Relaxed structures: MoO3 on PdSe2

In the stack, the two sheets are strained by up to about 3% to share a cell.

The stack (Mo18O54Pd8Se16), relaxed in r2SCAN+rVV10:
96
Lattice="11.1483 0 0 0 11.6516 0 0 0 24.681" pbc="T T F"
Se 6.159 2.22 6.922
Se 0.581 2.229 6.99
Se 2.212 5.146 7.011
Se 7.781 5.155 6.972
Se 0.579 8.05 7.02
Se 6.148 8.056 7.004
Se 2.212 10.957 6.998
Se 7.776 10.951 6.955
Pd 8.359 2.922 7.73
Pd 0.003 0 7.769
Pd 5.577 0.005 7.751
Pd 2.79 2.91 7.774
Pd 5.573 5.826 7.775
Pd 11.146 5.823 7.794
Pd 2.79 8.736 7.801
Pd 8.36 8.74 7.782
Se 8.935 0.699 8.485
Se 5.019 3.577 8.503
Se 3.373 0.686 8.552
Se 10.557 3.589 8.556
Se 3.372 6.505 8.59
Se 8.929 6.506 8.559
Se 5.001 9.444 8.559
Se 10.563 9.433 8.574
O 1.22 0.049 11.407
O 8.669 0.03 11.444
O 4.969 0.05 11.411
O 1.262 3.942 11.413
O 8.667 3.927 11.404
O 1.239 7.815 11.406
O 4.941 7.789 11.413
O 8.677 7.85 11.421
O 4.924 3.982 11.451
Mo 1.24 3.798 13.084
Mo 4.953 3.796 13.118
Mo 8.672 3.794 13.078
Mo 1.239 7.68 13.078
Mo 4.953 7.676 13.088
Mo 8.672 7.681 13.092
Mo 1.237 11.565 13.079
Mo 4.956 11.561 13.084
Mo 8.671 11.556 13.115
O 1.24 2.039 13.3
O 4.958 2.036 13.302
O 8.672 2.04 13.307
O 1.24 5.924 13.304
O 4.957 5.927 13.335
O 8.672 5.922 13.293
O 1.239 9.807 13.3
O 4.956 9.804 13.299
O 8.673 9.802 13.337
O 3.098 0.148 13.601
O 6.81 0.147 13.625
O 10.532 0.149 13.622
O 3.094 4.03 13.633
O 6.817 4.032 13.617
O 10.529 4.033 13.602
O 3.096 7.919 13.609
O 6.813 7.918 13.609
O 10.531 7.915 13.611
O 1.241 0.176 15.463
O 4.953 0.175 15.461
O 8.671 0.179 15.468
O 1.237 4.06 15.465
O 4.956 4.06 15.459
O 8.673 4.059 15.461
O 1.239 7.944 15.462
O 4.955 7.945 15.463
O 8.671 7.941 15.459
O 3.098 2.184 15.762
O 6.812 2.185 15.763
O 10.531 2.186 15.762
O 3.097 6.069 15.763
O 6.815 6.069 15.761
O 10.529 6.068 15.76
O 3.097 9.953 15.759
O 6.814 9.953 15.763
O 10.529 9.953 15.763
Mo 3.097 0.439 15.99
Mo 6.81 0.44 15.991
Mo 10.533 0.44 15.991
Mo 3.093 4.324 15.989
Mo 6.817 4.324 15.989
Mo 10.529 4.323 15.99
Mo 3.096 8.208 15.988
Mo 6.813 8.207 15.989
Mo 10.531 8.207 15.988
O 3.097 0.292 17.655
O 6.809 0.292 17.655
O 10.532 0.292 17.655
O 3.097 4.175 17.654
O 6.814 4.176 17.654
O 10.528 4.178 17.655
O 3.096 8.062 17.653
O 6.814 8.06 17.653
O 10.528 8.059 17.653
